Relaxed structures: P-4m2 CdZnTe2(100) [zincblende (110)] on F-43m AlAs(110)

3 cells of CdZnTe2(100) on 4 of AlAs(110), with [011] along [1-10]; the film is strained by +4.4% and +2.6% in the plane and −2.2% along its normal. The learned potential PET-MAD placed the film on the substrate, for up to three pairs of terminations. DFT then relaxed up to 6 Å on each side of the interface, with the rest of the substrate held and the rest of the film rigid, and the same atoms of each slab alone.

The strained slab of P-4m2 CdZnTe2(100) [zincblende (110)] alone (15 Cd, 30 Te and 15 Zn atoms), relaxed in r2SCAN+rVV10:
60
Lattice="8.0146 0 0 0 11.3344 0 0 0 33.6" pbc="T T F"
Te 3.696 1.836 6.925
Te 1.027 5.612 6.932
Te 6.371 9.394 6.929
Zn 5.914 0.573 7.672
Zn 3.243 4.349 7.672
Zn 0.572 8.125 7.673
Cd 2.284 0.842 9.162
Cd 7.627 4.618 9.164
Cd 4.957 8.398 9.161
Te 7.583 1.753 9.312
Te 4.912 5.533 9.312
Te 2.242 9.311 9.311
Te 3.76 1.886 11.399
Te 1.089 5.665 11.4
Te 6.432 9.442 11.398
Zn 6.28 0.833 11.46
Zn 3.609 4.611 11.459
Zn 0.938 8.39 11.459
Cd 2.28 0.845 13.589
Te 7.573 1.752 13.587
Cd 7.623 4.623 13.589
Te 4.901 5.53 13.587
Cd 4.951 8.401 13.589
Te 2.23 9.308 13.587
Zn 6.304 0.847 15.754
Te 3.784 1.9 15.755
Zn 3.632 4.625 15.754
Te 1.112 5.678 15.755
Zn 0.961 8.403 15.754
Te 6.455 9.456 15.755
Cd 2.28 0.845 17.922
Te 7.573 1.752 17.92
Cd 7.623 4.623 17.922
Te 4.901 5.53 17.92
Cd 4.951 8.401 17.922
Te 2.23 9.308 17.92
Zn 6.304 0.847 20.087
Te 3.784 1.9 20.088
Zn 3.632 4.625 20.087
Te 1.112 5.678 20.088
Zn 0.961 8.403 20.087
Te 6.455 9.456 20.088
Cd 2.28 0.845 22.256
Te 7.573 1.752 22.253
Cd 7.623 4.623 22.256
Te 4.901 5.53 22.253
Cd 4.951 8.401 22.256
Te 2.23 9.308 22.253
Te 3.785 1.903 24.439
Te 1.114 5.681 24.439
Te 6.457 9.459 24.439
Zn 6.308 0.851 24.456
Zn 3.636 4.629 24.456
Zn 0.965 8.407 24.456
Cd 1.892 0.565 25.988
Cd 7.235 4.343 25.988
Cd 4.564 8.122 25.988
Te 7.445 1.657 26.675
Te 4.773 5.435 26.675
Te 2.102 9.213 26.675

The interface (36 Al, 36 As, 15 Cd, 30 Te and 15 Zn atoms), relaxed in r2SCAN+rVV10:
132
Lattice="8.0146 0 0 0 11.3344 0 0 0 51.2" pbc="T T F"
As 2 4.08 6.557
As 6.007 4.08 6.557
As 2 9.747 6.557
As 6.007 9.747 6.557
Al 4.004 5.238 7.236
Al 8.011 5.238 7.236
Al 4.004 10.906 7.236
Al 8.011 10.906 7.236
Al 2.004 2.849 8.679
Al 6.012 2.849 8.679
Al 2.004 8.516 8.679
Al 6.012 8.516 8.679
As -0.001 1.425 8.792
As 4.007 1.425 8.792
As -0.001 7.093 8.792
As 4.007 7.093 8.792
As 2.005 4.222 10.755
As 6.012 4.222 10.755
Al 0.002 5.653 10.795
Al 4.009 5.653 10.795
As 2.005 9.889 10.755
As 6.012 9.889 10.755
Al 0.002 11.32 10.795
Al 4.009 11.32 10.795
As 0 1.417 12.778
As 4.007 1.417 12.778
Al 2.004 2.834 12.778
Al 6.011 2.834 12.778
As 0 7.084 12.778
As 4.007 7.084 12.778
Al 2.004 8.501 12.778
Al 6.011 8.501 12.778
Al 0 0 14.782
Al 4.007 0 14.782
As 2.004 4.25 14.782
As 6.011 4.25 14.782
Al 0 5.667 14.782
Al 4.007 5.667 14.782
As 2.004 9.918 14.782
As 6.011 9.918 14.782
As 0 1.417 16.785
As 4.007 1.417 16.785
Al 2.004 2.834 16.785
Al 6.011 2.834 16.785
As 0 7.084 16.785
As 4.007 7.084 16.785
Al 2.004 8.501 16.785
Al 6.011 8.501 16.785
As 1.996 4.273 18.748
Al 8.012 11.305 18.747
As 5.994 4.264 18.799
Al 3.996 5.68 18.76
Al 7.999 5.689 18.828
As 2.011 9.903 18.796
As 6.03 9.868 18.827
Al 4.037 11.298 18.792
Al 2.076 2.731 20.642
As 0.003 1.451 20.651
As 4.077 1.36 20.799
Al 6.039 2.87 20.834
As 3.973 7.149 20.763
As 0.011 7.053 20.919
Al 6.023 8.448 20.862
Al 1.939 8.563 20.858
Al 4.117 5.24 22.19
Al 7.935 0.188 22.724
As 2.096 4.047 22.653
As 5.897 10.053 22.748
Al 0.095 5.428 22.795
As 1.861 9.993 22.833
Al 3.831 0.084 22.91
As 6.069 4.089 22.988
Cd 7.153 1.59 24.719
Cd 1.111 8.78 25.01
Cd 3.231 4.125 25.105
Te 4.093 1.435 25.226
Te 0.888 5.968 25.323
Te 6.375 9.487 25.269
Te 4.971 5.593 26.976
Zn 4.856 8.284 27.117
Zn 2.484 0.871 27.267
Te 0.036 2.144 27.295
Zn 7.534 4.812 27.281
Te 2.493 9.527 27.307
Te 6.231 9.323 29.238
Cd 6.396 0.875 29.253
Cd 3.644 4.696 29.317
Te 3.704 1.835 29.401
Te 0.921 5.622 29.388
Cd 0.916 8.448 29.387
Zn 2.334 0.898 31.488
Te 7.829 1.952 31.489
Zn 7.678 4.677 31.488
Te 5.158 5.73 31.489
Zn 5.006 8.455 31.488
Te 2.486 9.508 31.489
Cd 6.325 0.896 33.656
Te 3.603 1.803 33.654
Cd 3.654 4.675 33.656
Te 0.932 5.581 33.654
Cd 0.982 8.453 33.656
Te 6.275 9.36 33.654
Zn 2.334 0.898 35.821
Te 7.829 1.952 35.822
Zn 7.678 4.677 35.821
Te 5.158 5.73 35.822
Zn 5.006 8.455 35.821
Te 2.486 9.508 35.822
Cd 6.325 0.896 37.989
Te 3.603 1.803 37.986
Cd 3.654 4.675 37.989
Te 0.932 5.581 37.986
Cd 0.982 8.453 37.989
Te 6.275 9.36 37.986
Zn 2.334 0.898 40.154
Te 7.829 1.952 40.154
Zn 7.678 4.677 40.154
Te 5.158 5.73 40.154
Zn 5.006 8.455 40.154
Te 2.486 9.508 40.154
Te 3.645 1.821 42.284
Te 0.974 5.599 42.284
Te 6.317 9.378 42.284
Cd 6.367 0.914 42.397
Cd 3.695 4.692 42.397
Cd 1.024 8.47 42.397
Zn 1.964 0.632 43.912
Zn 7.307 4.411 43.912
Zn 4.635 8.189 43.912
Te 7.759 1.895 44.651
Te 5.088 5.673 44.651
Te 2.416 9.451 44.651

The strained slab of P-4m2 CdZnTe2(100) [zincblende (110)] alone (15 Cd, 30 Te and 15 Zn atoms), relaxed in r2SCAN+rVV10:
60
Lattice="8.0146 0 0 0 11.3344 0 0 0 33.6" pbc="T T F"
Te 3.488 1.7 6.93
Te 0.818 5.479 6.931
Te 6.159 9.257 6.931
Cd 5.946 0.608 7.627
Cd 3.276 4.385 7.624
Cd 0.603 8.163 7.624
Zn 2.336 0.889 9.138
Zn 7.681 4.667 9.138
Zn 5.008 8.444 9.137
Te 7.831 1.943 9.182
Te 5.162 5.72 9.179
Te 2.49 9.499 9.179
Te 3.604 1.79 11.336
Te 0.933 5.568 11.336
Te 6.276 9.345 11.335
Cd 6.33 0.882 11.375
Cd 3.659 4.662 11.375
Cd 0.988 8.439 11.374
Zn 2.348 0.902 13.506
Te 7.843 1.955 13.507
Zn 7.691 4.68 13.506
Te 5.171 5.733 13.507
Zn 5.019 8.458 13.506
Te 2.499 9.511 13.507
Cd 6.338 0.9 15.674
Te 3.617 1.806 15.672
Cd 3.667 4.678 15.674
Te 0.945 5.585 15.672
Cd 0.996 8.456 15.674
Te 6.288 9.363 15.672
Zn 2.348 0.902 17.839
Te 7.843 1.955 17.84
Zn 7.691 4.68 17.839
Te 5.171 5.733 17.84
Zn 5.019 8.458 17.839
Te 2.499 9.511 17.84
Cd 6.338 0.9 20.008
Te 3.617 1.806 20.005
Cd 3.667 4.678 20.008
Te 0.945 5.585 20.005
Cd 0.996 8.456 20.008
Te 6.288 9.363 20.005
Zn 2.348 0.902 22.172
Te 7.843 1.955 22.173
Zn 7.691 4.68 22.172
Te 5.171 5.733 22.173
Zn 5.019 8.458 22.172
Te 2.499 9.511 22.173
Te 3.658 1.825 24.303
Te 0.987 5.603 24.303
Te 6.33 9.381 24.303
Cd 6.38 0.917 24.415
Cd 3.708 4.695 24.415
Cd 1.037 8.473 24.415
Zn 1.977 0.636 25.93
Zn 7.32 4.414 25.93
Zn 4.648 8.192 25.93
Te 7.772 1.898 26.67
Te 5.101 5.676 26.67
Te 2.429 9.454 26.67
